Relaxed structures from a DFT study of SiHCl2 adsorbed on Si-terminated CoSi2(111) precovered with 16.1 Si per nm²

They can include metastable forms and reference structures, such as a clean host or a free molecule. Learned potentials proposed many of the starting structures, and made any amorphous part.

A slab (Cl2Co36HSi91), relaxed in rev-vdW-DF2 with the first 54 atoms held:
130
Lattice="11.3475 0 0 -5.6737 9.8272 0 0 0 30" pbc="T T F"
Si 0 2.184 6
Si 3.783 2.184 6
Si 7.565 2.184 6
Si -1.891 5.46 6
Si 1.891 5.46 6
Si 5.674 5.46 6
Si -3.782 8.735 6
Si 0 8.735 6
Si 3.783 8.735 6
Co 1.891 1.092 6.772
Co 5.674 1.092 6.772
Co 9.456 1.092 6.772
Co 0 4.368 6.772
Co 3.783 4.368 6.772
Co 7.565 4.368 6.772
Co -1.891 7.643 6.772
Co 1.891 7.643 6.772
Co 5.674 7.643 6.772
Si 0 0 7.544
Si 3.783 0 7.544
Si 7.565 0 7.544
Si -1.891 3.276 7.544
Si 1.891 3.276 7.544
Si 5.674 3.276 7.544
Si -3.783 6.552 7.544
Si 0 6.552 7.544
Si 3.783 6.552 7.544
Si 1.891 1.092 9.088
Si 5.674 1.092 9.088
Si 9.456 1.092 9.088
Si 0 4.368 9.088
Si 3.783 4.368 9.088
Si 7.565 4.368 9.088
Si -1.891 7.643 9.088
Si 1.891 7.643 9.088
Si 5.674 7.643 9.088
Co 0 0 9.861
Co 3.783 0 9.861
Co 7.565 0 9.861
Co -1.891 3.276 9.861
Co 1.891 3.276 9.861
Co 5.674 3.276 9.861
Co -3.783 6.552 9.861
Co 0 6.552 9.861
Co 3.783 6.552 9.861
Si 0 2.184 10.633
Si 3.783 2.184 10.633
Si 7.565 2.184 10.633
Si -1.891 5.46 10.633
Si 1.891 5.46 10.633
Si 5.674 5.46 10.633
Si -3.782 8.735 10.633
Si 0 8.735 10.633
Si 3.783 8.735 10.633
Si -1.859 3.257 12.183
Si 1.923 3.256 12.183
Si 5.705 3.258 12.181
Si -3.751 6.533 12.182
Si 0.033 6.531 12.187
Si 3.814 6.533 12.183
Si -5.642 9.811 12.186
Si -1.86 9.81 12.183
Si 1.923 9.81 12.183
Co 3.81 2.168 12.947
Co 7.593 2.168 12.946
Co -1.862 5.443 12.946
Co 1.918 5.442 12.947
Co 5.702 5.443 12.947
Co -3.754 8.72 12.948
Co 0.028 8.719 12.942
Co 3.808 8.72 12.949
Co 0.027 2.171 12.955
Si 1.914 1.08 13.712
Si 5.696 1.084 13.705
Si 9.478 1.08 13.713
Si 0.022 4.352 13.719
Si 3.809 4.352 13.706
Si 7.583 4.352 13.706
Si -1.874 7.633 13.709
Si 1.916 7.632 13.711
Si 5.695 7.631 13.706
Si 3.806 2.17 15.247
Si 7.588 2.171 15.247
Si -1.891 5.43 15.235
Si 1.937 5.431 15.236
Si 5.697 5.446 15.248
Si -3.76 8.723 15.248
Si 0.025 8.749 15.229
Si 3.805 8.723 15.249
Si 0.023 2.173 15.257
Co 5.695 7.633 16.044
Co 1.915 1.079 16.055
Co 5.695 1.079 16.054
Co 9.476 1.079 16.055
Co 0.022 4.363 16.084
Co 3.806 4.353 16.055
Co 7.586 4.353 16.055
Co -1.867 7.63 16.063
Co 1.909 7.63 16.067
Si 0.018 6.546 16.554
Si -1.878 3.261 16.788
Si 1.917 3.262 16.788
Si 5.694 3.263 16.78
Si -3.769 6.539 16.775
Si 3.807 6.538 16.777
Si -5.655 9.817 16.776
Si -1.87 9.82 16.781
Si 1.909 9.82 16.782
Si 1.912 1.072 18.38
Si 5.696 1.081 18.376
Si 9.48 1.073 18.38
Si 0.023 4.327 18.413
Si 3.809 4.35 18.38
Si 7.584 4.349 18.38
Si -1.884 7.638 18.386
Si 1.934 7.641 18.389
Si 5.696 7.637 18.366
Si 0.025 6.539 19.324
Si 7.589 -0.001 19.422
Si 1.93 3.243 19.422
Si 9.463 3.245 19.423
Si 5.697 3.259 19.424
Si 3.826 6.536 19.406
Si 7.568 6.536 19.402
Si -5.652 9.811 19.422
Si -1.87 9.826 19.422
Si 0.025 6.696 21.674
H 0.045 8.097 22.175
Cl 1.695 5.739 22.428
Cl -1.671 5.786 22.425

A slab (Cl2Co36HSi91), relaxed in rev-vdW-DF2 with the first 54 atoms held:
130
Lattice="11.3475 0 0 -5.6737 9.8272 0 0 0 30" pbc="T T F"
Si 0 2.184 6
Si 3.783 2.184 6
Si 7.565 2.184 6
Si -1.891 5.46 6
Si 1.891 5.46 6
Si 5.674 5.46 6
Si -3.782 8.735 6
Si 0 8.735 6
Si 3.783 8.735 6
Co 1.891 1.092 6.772
Co 5.674 1.092 6.772
Co 9.456 1.092 6.772
Co 0 4.368 6.772
Co 3.783 4.368 6.772
Co 7.565 4.368 6.772
Co -1.891 7.643 6.772
Co 1.891 7.643 6.772
Co 5.674 7.643 6.772
Si 0 0 7.544
Si 3.783 0 7.544
Si 7.565 0 7.544
Si -1.891 3.276 7.544
Si 1.891 3.276 7.544
Si 5.674 3.276 7.544
Si -3.783 6.552 7.544
Si 0 6.552 7.544
Si 3.783 6.552 7.544
Si 1.891 1.092 9.088
Si 5.674 1.092 9.088
Si 9.456 1.092 9.088
Si 0 4.368 9.088
Si 3.783 4.368 9.088
Si 7.565 4.368 9.088
Si -1.891 7.643 9.088
Si 1.891 7.643 9.088
Si 5.674 7.643 9.088
Co 0 0 9.861
Co 3.783 0 9.861
Co 7.565 0 9.861
Co -1.891 3.276 9.861
Co 1.891 3.276 9.861
Co 5.674 3.276 9.861
Co -3.783 6.552 9.861
Co 0 6.552 9.861
Co 3.783 6.552 9.861
Si 0 2.184 10.633
Si 3.783 2.184 10.633
Si 7.565 2.184 10.633
Si -1.891 5.46 10.633
Si 1.891 5.46 10.633
Si 5.674 5.46 10.633
Si -3.782 8.735 10.633
Si 0 8.735 10.633
Si 3.783 8.735 10.633
Si -1.859 3.258 12.183
Si 1.922 3.257 12.182
Si 5.708 3.257 12.187
Si -3.75 6.533 12.183
Si 0.03 6.532 12.186
Si 3.814 6.533 12.182
Si -5.643 9.809 12.181
Si -1.86 9.808 12.183
Si 1.924 9.809 12.183
Co 0.028 2.168 12.947
Co 3.811 2.168 12.942
Co 7.594 2.169 12.948
Co 1.919 5.442 12.948
Co 5.702 5.443 12.946
Co -3.755 8.719 12.946
Co 0.026 8.721 12.949
Co 3.811 8.719 12.947
Co -1.867 5.442 12.955
Si 1.909 1.077 13.705
Si 5.696 1.076 13.711
Si 9.483 1.077 13.706
Si 0.021 4.354 13.712
Si 3.8 4.357 13.709
Si 7.589 4.357 13.719
Si -1.87 7.631 13.713
Si 1.913 7.631 13.706
Si 5.696 7.635 13.706
Si 0.023 2.17 15.247
Si 3.783 2.156 15.229
Si 7.613 2.158 15.237
Si 1.913 5.446 15.248
Si 5.699 5.474 15.235
Si -3.76 8.722 15.247
Si 0.022 8.722 15.249
Si 3.806 8.722 15.248
Si -1.87 5.445 15.257
Co 1.911 7.63 16.044
Co 1.913 1.079 16.054
Co 5.695 1.083 16.067
Co 9.481 1.079 16.055
Co 0.023 4.354 16.055
Co 3.806 4.353 16.063
Co 7.58 4.351 16.084
Co -1.87 7.633 16.055
Co 5.697 7.633 16.055
Si 5.688 3.263 16.554
Si -1.866 3.261 16.788
Si 1.908 3.261 16.781
Si -3.763 6.547 16.788
Si 0.019 6.54 16.776
Si 3.801 6.546 16.775
Si -5.652 9.816 16.78
Si -1.876 9.815 16.782
Si 1.915 9.812 16.777
Si 1.912 1.077 18.377
Si 5.698 1.056 18.39
Si 9.486 1.078 18.38
Si 0.028 4.36 18.38
Si 3.791 4.364 18.386
Si 7.612 4.368 18.413
Si -1.862 7.632 18.38
Si 1.908 7.627 18.366
Si 5.699 7.636 18.38
Si 5.697 3.26 19.324
Si -1.843 3.259 19.423
Si 1.903 3.258 19.421
Si 0.025 6.541 19.422
Si -3.751 6.561 19.422
Si 3.797 6.556 19.403
Si -5.647 9.816 19.424
Si -1.878 9.807 19.423
Si 1.927 9.796 19.406
Si 5.562 3.187 21.674
H 4.349 2.49 22.18
Cl 7.213 2.196 22.427
Cl 5.534 5.114 22.422

A slab (Cl2Co36HSi91), relaxed in rev-vdW-DF2 with the first 54 atoms held:
130
Lattice="11.3475 0 0 -5.6737 9.8272 0 0 0 30" pbc="T T F"
Si 0 2.184 6
Si 3.783 2.184 6
Si 7.565 2.184 6
Si -1.891 5.46 6
Si 1.891 5.46 6
Si 5.674 5.46 6
Si -3.782 8.735 6
Si 0 8.735 6
Si 3.783 8.735 6
Co 1.891 1.092 6.772
Co 5.674 1.092 6.772
Co 9.456 1.092 6.772
Co 0 4.368 6.772
Co 3.783 4.368 6.772
Co 7.565 4.368 6.772
Co -1.891 7.643 6.772
Co 1.891 7.643 6.772
Co 5.674 7.643 6.772
Si 0 0 7.544
Si 3.783 0 7.544
Si 7.565 0 7.544
Si -1.891 3.276 7.544
Si 1.891 3.276 7.544
Si 5.674 3.276 7.544
Si -3.783 6.552 7.544
Si 0 6.552 7.544
Si 3.783 6.552 7.544
Si 1.891 1.092 9.088
Si 5.674 1.092 9.088
Si 9.456 1.092 9.088
Si 0 4.368 9.088
Si 3.783 4.368 9.088
Si 7.565 4.368 9.088
Si -1.891 7.643 9.088
Si 1.891 7.643 9.088
Si 5.674 7.643 9.088
Co 0 0 9.861
Co 3.783 0 9.861
Co 7.565 0 9.861
Co -1.891 3.276 9.861
Co 1.891 3.276 9.861
Co 5.674 3.276 9.861
Co -3.783 6.552 9.861
Co 0 6.552 9.861
Co 3.783 6.552 9.861
Si 0 2.184 10.633
Si 3.783 2.184 10.633
Si 7.565 2.184 10.633
Si -1.891 5.46 10.633
Si 1.891 5.46 10.633
Si 5.674 5.46 10.633
Si -3.782 8.735 10.633
Si 0 8.735 10.633
Si 3.783 8.735 10.633
Si -1.859 3.259 12.186
Si 1.92 3.258 12.182
Si 5.706 3.258 12.184
Si -3.751 6.533 12.183
Si 0.031 6.531 12.183
Si 3.813 6.534 12.181
Si -5.642 9.81 12.183
Si -1.859 9.808 12.187
Si 1.924 9.809 12.184
Co 3.808 2.167 12.943
Co 7.592 2.168 12.95
Co 1.918 5.443 12.947
Co 5.702 5.443 12.945
Co -3.754 8.72 12.945
Co 0.027 8.718 12.944
Co 3.81 8.72 12.946
Co 0.027 2.166 12.952
Co -1.866 5.446 12.953
Si 1.909 1.081 13.714
Si 5.698 1.081 13.707
Si 9.477 1.079 13.714
Si 0.021 4.355 13.71
Si 3.804 4.36 13.703
Si 7.586 4.355 13.715
Si -1.87 7.627 13.716
Si 1.918 7.628 13.704
Si 5.692 7.628 13.704
Si 3.805 2.197 15.231
Si 1.913 5.445 15.248
Si 5.697 5.447 15.246
Si -3.782 8.708 15.234
Si 0.045 8.707 15.233
Si 3.807 8.722 15.247
Si 0.021 2.169 15.255
Si 7.59 2.172 15.251
Si -1.871 5.447 15.256
Co 1.917 1.076 16.074
Co 5.693 1.078 16.059
Co 9.475 1.077 16.059
Co 0.019 4.354 16.051
Co 3.805 4.357 16.05
Co 7.583 4.356 16.059
Co -1.87 7.638 16.078
Co 1.916 7.631 16.05
Co 5.695 7.631 16.052
Si -1.87 9.819 16.558
Si -1.875 3.264 16.782
Si 1.911 3.271 16.78
Si 5.69 3.267 16.78
Si -3.769 6.539 16.787
Si 0.025 6.538 16.782
Si 3.803 6.54 16.775
Si -5.659 9.812 16.785
Si 1.91 9.812 16.78
Si 1.894 1.088 18.399
Si 5.71 1.087 18.376
Si 9.473 1.08 18.386
Si 0.014 4.349 18.375
Si 7.584 4.35 18.386
Si 3.804 4.36 18.372
Si -1.87 7.603 18.404
Si 1.918 7.627 18.372
Si 5.691 7.627 18.375
Si -1.87 9.811 19.325
Si -1.872 3.261 19.425
Si 1.909 3.282 19.409
Si 5.689 3.269 19.42
Si 0.038 6.522 19.411
Si 3.804 6.537 19.421
Si 7.569 6.527 19.424
Si 1.917 9.806 19.421
Si 5.678 9.804 19.421
Si 3.991 0.097 21.677
H 5.216 0.824 22.109
Cl 2.358 1.077 22.477
Cl -1.604 8.021 22.478
